Crystal record: Ba4Ru4As3P (I4mm)

Ba4Ru4As3P was modelled from BaRuP (P4/nmm; itself a constructed crystal) by replacing 75% of the P by As in an ordered pattern.

We optimised the atoms and lattice with plane-wave r2SCAN, keeping the symmetry. For comparison we relaxed it with the hybrid HSE06 and PBEsol.

Computing times, on virtual CPUs of a shared AMD EPYC server
Method | k-points | One run
r2SCAN | 6×6×6 | 3.2 min on 1 CPU
PBEsol | 6×6×6 | 2.7 min on 1 CPU
r2SCAN+SOC | 6×6×6 | 2.1 min on 4 CPUs
HSE06 | 6×6×6 | 1.8 min on 16 CPUs
One run is the wall time to compute the 12-atom cell from scratch, at fixed geometry with those k-points, plus any analysis of its bands, orbitals and charges, which differs between methods.

The formation energy's elemental references include orthorhombic P. HSE06 tends to make a metal's bands too wide and its moments too large, so a GGA is often nearer to measurement. The density of states is a broadened average over interpolated bands, and can be 20% or more from the value at the Fermi level itself.

The crystal is tetragonal (I4mm). Its primitive cell in extended XYZ format, in Å:
12
Lattice="-4.1636 4.1636 0 -4.1636 -4.1636 0 4.1636 0 9.9593" pbc="T T T"
As 2.082 0 8.716
As -2.082 0 8.716
As -4.164 -2.082 1.261
P -4.164 2.082 1.113
Ru -4.164 4.133 0.029
Ru -4.164 0.03 0.029
Ru -6.215 2.082 0.029
Ru -2.112 2.082 0.029
Ba -6.245 0 2.833
Ba -2.082 0 2.833
Ba 0 2.082 7.113
Ba 0 -2.082 7.135

Formation energy (eV/atom): r2SCAN gives −0.831, HSE06 gives −0.873, PBEsol gives −0.734
Volume per atom (Å³): r2SCAN gives 28.78, HSE06 gives 28.45, PBEsol gives 27.33
Bulk modulus (GPa): r2SCAN gives 34, PBEsol gives 32
Density of states within 0.4 eV of E_F (states/eV per atom): r2SCAN gives 0.60, HSE06 gives 0.46, PBEsol gives 0.69
Shear modulus (GPa): r2SCAN gives 19, PBEsol gives 20

It has no band gap in r2SCAN. It has none in HSE06 either.

At 0 K, PBEsol finds no imaginary vibration at the zone centre, though the machine-learned potential PET-OMat-S finds almost no stiffness against one strain.